Relaxed surfaces of ThFe2Ge2 (I4/mmm)

Miller indices refer to the conventional cell with roughly a = 4.1 Å, c = 10.6 Å. A slab's termination, or an adsorbate's site, needn't be the most stable one. Unless it was free, the lattice is the bulk crystal's, which may come from another functional.

A (001) slab (8 Fe, 8 Ge and 4 Th atoms), relaxed in RPBE with the first 12 atoms held:
20
Lattice="5.8071 0 0 0 5.9206 0 0 0 24.6095" pbc="T T F"
Th 2.904 0 7.169
Th 0 2.96 7.169
Ge 0 0 7.896
Ge 2.904 2.96 7.896
Fe 1.452 1.48 9.139
Fe 4.355 1.48 9.139
Fe 1.452 4.44 9.139
Fe 4.355 4.44 9.139
Ge 2.904 0 10.391
Ge 0 2.96 10.391
Th 0 0 11.719
Th 2.904 2.96 11.719
Ge 2.904 0 13.047
Ge 0 2.96 13.047
Fe 1.452 1.48 14.206
Fe 4.355 1.48 14.206
Fe 1.452 4.44 14.206
Fe 4.355 4.44 14.206
Ge 0 0 15.345
Ge 2.904 2.96 15.345

A (001) slab with C added as an adsorbate (1 C, 8 Fe, 8 Ge and 4 Th atoms, net moment 2 μB), relaxed in RPBE with the first 12 atoms held:
21
Lattice="5.8071 0 0 0 5.9206 0 0 0 24.6095" pbc="T T F"
Th 2.904 0 7.169
Th 0 2.96 7.169
Ge 0 0 7.896
Ge 2.904 2.96 7.896
Fe 1.452 1.48 9.139
Fe 4.355 1.48 9.139
Fe 1.452 4.44 9.139
Fe 4.355 4.44 9.139
Ge 2.904 0 10.391
Ge 0 2.96 10.391
Th 0 0 11.719
Th 2.904 2.96 11.719
Ge 5.799 2.949 13.037
Ge 2.935 5.91 13.051
Fe 1.491 1.471 14.178
Fe 1.398 4.495 14.249
Fe 4.38 1.471 14.38
Fe 4.444 4.558 14.403
C 4.625 3 15.194
Ge 0.096 0.113 15.57
Ge 2.634 2.968 15.619

A (001) slab with C added as an adsorbate (1 C, 8 Fe, 8 Ge and 4 Th atoms, net moment 0.5 μB), relaxed in RPBE with the first 12 atoms held:
21
Lattice="5.8071 0 0 0 5.9206 0 0 0 24.6095" pbc="T T F"
Ge 0 0 6.765
Ge 2.904 2.96 6.765
Fe 1.452 1.48 7.904
Fe 4.355 1.48 7.904
Fe 1.452 4.44 7.904
Fe 4.355 4.44 7.904
Ge 2.904 0 9.062
Ge 0 2.96 9.062
Th 0 0 10.391
Th 2.904 2.96 10.391
Ge 2.904 0 11.719
Ge 0 2.96 11.719
Fe 1.5 1.518 12.901
Fe 4.318 1.515 12.916
Fe 1.509 4.384 12.852
Fe 4.315 4.396 12.901
Ge 5.788 0.023 14.001
Ge 2.914 2.949 14.251
Th 0.011 3.148 15.184
Th 2.749 5.908 15.194
C 0.515 5.386 15.866

A (001) slab with O added as an adsorbate (8 Fe, 8 Ge, 1 O and 4 Th atoms, net moment 0.2 μB), relaxed in RPBE with the first 12 atoms held:
21
Lattice="5.8071 0 0 0 5.9206 0 0 0 24.6095" pbc="T T F"
Ge 0 0 6.765
Ge 2.904 2.96 6.765
Fe 1.452 1.48 7.904
Fe 4.355 1.48 7.904
Fe 1.452 4.44 7.904
Fe 4.355 4.44 7.904
Ge 2.904 0 9.062
Ge 0 2.96 9.062
Th 0 0 10.391
Th 2.904 2.96 10.391
Ge 2.904 0 11.719
Ge 0 2.96 11.719
Fe 4.356 4.442 12.745
Fe 4.356 1.48 12.918
Fe 1.451 4.441 12.919
Fe 1.451 1.479 13.026
Ge 3.026 3.084 14.094
Ge 5.685 5.797 14.1
Th 2.711 0.203 15.163
Th 0.194 2.758 15.163
O 1.457 1.485 16.418

A (001) slab (8 Fe, 8 Ge and 4 Th atoms), relaxed in RPBE with the first 12 atoms held:
20
Lattice="5.8071 0 0 0 5.9206 0 0 0 24.6095" pbc="T T F"
Ge 0 0 6.765
Ge 2.904 2.96 6.765
Fe 1.452 1.48 7.904
Fe 4.355 1.48 7.904
Fe 1.452 4.44 7.904
Fe 4.355 4.44 7.904
Ge 2.904 0 9.062
Ge 0 2.96 9.062
Th 0 0 10.391
Th 2.904 2.96 10.391
Ge 2.904 0 11.719
Ge 0 2.96 11.719
Fe 1.452 1.48 12.956
Fe 4.355 1.48 12.956
Fe 1.452 4.44 12.956
Fe 4.355 4.44 12.956
Ge 0 0 14.2
Ge 2.904 2.96 14.2
Th 2.904 0 14.932
Th 0 2.96 14.932
